Relaxed structures: Fm-3m NaBr(100) on P42/mnm TiO2(100)

3 cells of NaBr(100) on 4 of TiO2(100), with [001] along [001]; the film is strained by +3.9% and +0.4% in the plane and −0.6% along its normal. The learned potential PET-MAD placed the film on the substrate, for up to three pairs of terminations. DFT then relaxed up to 6 Å on each side of the interface, with the rest of the substrate held and the rest of the film rigid, and the same atoms of each slab alone.

The interface (21 Br, 21 Na, 64 O and 32 Ti atoms), relaxed in r2SCAN+rVV10:
138
Lattice="-5.9148 0 0 -2.9574 -9.175 0 0 0 51.84" pbc="T T F"
O -5.917 -7.46 6.786
O -2.959 -7.46 6.786
O -5.917 -2.873 6.786
O -2.959 -2.873 6.786
Ti -7.397 -6.964 7.761
Ti -4.44 -6.964 7.761
Ti -4.44 -2.377 7.761
Ti -1.482 -2.377 7.761
O -5.912 -5.762 8.543
O -2.955 -5.762 8.543
O -5.912 -1.175 8.543
O -2.955 -1.175 8.543
O -7.393 -8.17 9.13
O -4.435 -8.17 9.13
O -4.435 -3.583 9.13
O -1.478 -3.583 9.13
Ti -5.925 -4.62 10.003
Ti -2.967 -4.62 10.003
Ti -5.925 -0.033 10.003
Ti -2.967 -0.033 10.003
O -7.394 -5.435 10.898
O -4.437 -5.435 10.898
O -4.437 -0.848 10.898
O -1.479 -0.848 10.898
O -5.914 -7.725 11.412
O -2.957 -7.725 11.412
O -5.914 -3.138 11.412
O -2.957 -3.138 11.412
Ti -7.393 -6.881 12.316
Ti -4.436 -6.881 12.316
Ti -4.436 -2.294 12.316
Ti -1.479 -2.294 12.316
O -5.915 -5.983 13.214
O -2.957 -5.983 13.214
O -5.915 -1.396 13.214
O -2.957 -1.396 13.214
O -7.393 -8.277 13.712
O -4.436 -8.277 13.712
O -4.436 -3.689 13.712
O -1.479 -3.689 13.712
Ti -5.915 -4.588 14.61
Ti -2.957 -4.588 14.61
Ti -2.957 0 14.61
Ti 0 0 14.61
O -7.394 -5.485 15.508
O -4.436 -5.485 15.508
O -4.436 -0.898 15.508
O -1.479 -0.898 15.508
O -5.915 -7.779 16.006
O -2.957 -7.779 16.006
O -5.915 -3.192 16.006
O -2.957 -3.192 16.006
Ti -7.393 -6.881 16.904
Ti -4.436 -6.881 16.904
Ti -4.436 -2.294 16.904
Ti -1.479 -2.294 16.904
O -5.915 -5.983 17.802
O -2.957 -5.983 17.802
O -5.915 -1.396 17.802
O -2.957 -1.396 17.802
O -7.393 -8.277 18.3
O -4.436 -8.277 18.3
O -4.436 -3.689 18.3
O -1.479 -3.689 18.3
Ti -5.915 -4.588 19.198
Ti -2.957 -4.588 19.198
Ti -2.957 0 19.198
Ti 0 0 19.198
O -7.394 -5.449 20.11
O -4.436 -5.446 20.087
O -4.436 -0.856 20.093
O -1.479 -0.858 20.094
O -5.935 -7.742 20.62
O -2.937 -7.742 20.621
O -5.917 -3.155 20.614
O -2.955 -3.154 20.614
Ti -7.392 -6.903 21.51
Ti -4.436 -6.918 21.515
Ti -4.434 -2.324 21.508
Ti -1.477 -2.317 21.506
O -5.91 -5.879 22.378
O -2.963 -5.881 22.377
O -5.938 -1.285 22.36
O -2.934 -1.284 22.365
O -4.438 -8.102 22.898
O -4.436 -3.479 22.933
O -7.392 -8.065 23.034
O -1.481 -3.485 22.985
Ti -2.947 -4.668 23.749
Ti -5.897 -0.09 23.749
Ti -5.928 -4.664 23.75
Ti -2.974 -0.09 23.759
O -4.439 -0.801 24.597
O -7.394 -5.255 24.714
O -4.438 -5.117 24.711
O -1.474 -0.424 24.806
Br -1.344 -2.876 27.212
Na -4.32 -9.015 27.405
Na -7.272 -5.867 27.363
Br -7.266 -8.851 27.463
Na -4.31 -2.843 27.513
Br -4.304 -5.98 27.587
Na -1.347 -2.861 30.319
Br -4.307 -9.022 30.359
Na -7.264 -8.905 30.363
Br -7.263 -5.862 30.375
Na -4.306 -5.937 30.403
Br -4.305 -2.819 30.358
Br -7.264 -8.959 33.292
Na -4.307 -8.959 33.292
Na -7.264 -5.901 33.292
Br -4.307 -5.901 33.292
Na -4.307 -2.842 33.292
Br -1.349 -2.842 33.292
Na -7.264 -8.959 36.22
Br -4.307 -8.959 36.22
Br -7.264 -5.901 36.22
Na -4.307 -5.901 36.22
Br -4.307 -2.842 36.22
Na -1.349 -2.842 36.22
Br -7.264 -8.959 39.147
Na -4.307 -8.959 39.147
Na -7.264 -5.901 39.147
Br -4.307 -5.901 39.147
Na -4.307 -2.842 39.147
Br -1.349 -2.842 39.147
Na -7.252 -8.953 42.097
Br -4.304 -8.961 42.061
Br -7.261 -5.903 42.061
Na -4.294 -5.894 42.097
Br -4.304 -2.845 42.061
Na -1.337 -2.836 42.097
Na -4.301 -8.959 44.94
Na -7.259 -5.901 44.94
Na -4.301 -2.842 44.94
Br -7.26 -8.962 45.062
Br -4.303 -5.904 45.062
Br -1.345 -2.846 45.062

The strained slab of Fm-3m NaBr(100) alone (21 Br and 21 Na atoms), relaxed in r2SCAN+rVV10:
42
Lattice="-5.9148 0 0 -2.9574 -9.175 0 0 0 30.72" pbc="T T F"
Br -7.266 -8.955 6.517
Br -4.308 -5.897 6.517
Br -1.351 -2.839 6.517
Na -4.308 -8.954 6.638
Na -7.265 -5.896 6.638
Na -4.308 -2.837 6.638
Na -7.268 -8.954 9.485
Br -4.311 -8.954 9.52
Br -7.268 -5.896 9.52
Na -4.31 -5.896 9.485
Br -4.311 -2.838 9.52
Na -1.353 -2.838 9.485
Br -7.27 -8.954 12.433
Na -4.313 -8.954 12.433
Na -7.27 -5.896 12.433
Br -4.313 -5.896 12.433
Na -4.313 -2.837 12.433
Br -1.355 -2.837 12.433
Na -7.27 -8.954 15.361
Br -4.313 -8.954 15.361
Br -7.27 -5.896 15.361
Na -4.313 -5.896 15.361
Br -4.313 -2.837 15.361
Na -1.355 -2.837 15.361
Br -7.27 -8.954 18.288
Na -4.313 -8.954 18.288
Na -7.27 -5.896 18.288
Br -4.313 -5.896 18.288
Na -4.313 -2.837 18.288
Br -1.355 -2.837 18.288
Br -4.31 -8.956 21.202
Na -7.258 -8.947 21.238
Br -7.267 -5.898 21.202
Na -4.3 -5.889 21.238
Br -4.31 -2.84 21.202
Na -1.343 -2.831 21.238
Na -4.308 -8.954 24.081
Na -7.265 -5.896 24.081
Na -4.308 -2.837 24.081
Br -7.266 -8.957 24.203
Br -4.309 -5.899 24.203
Br -1.351 -2.841 24.203
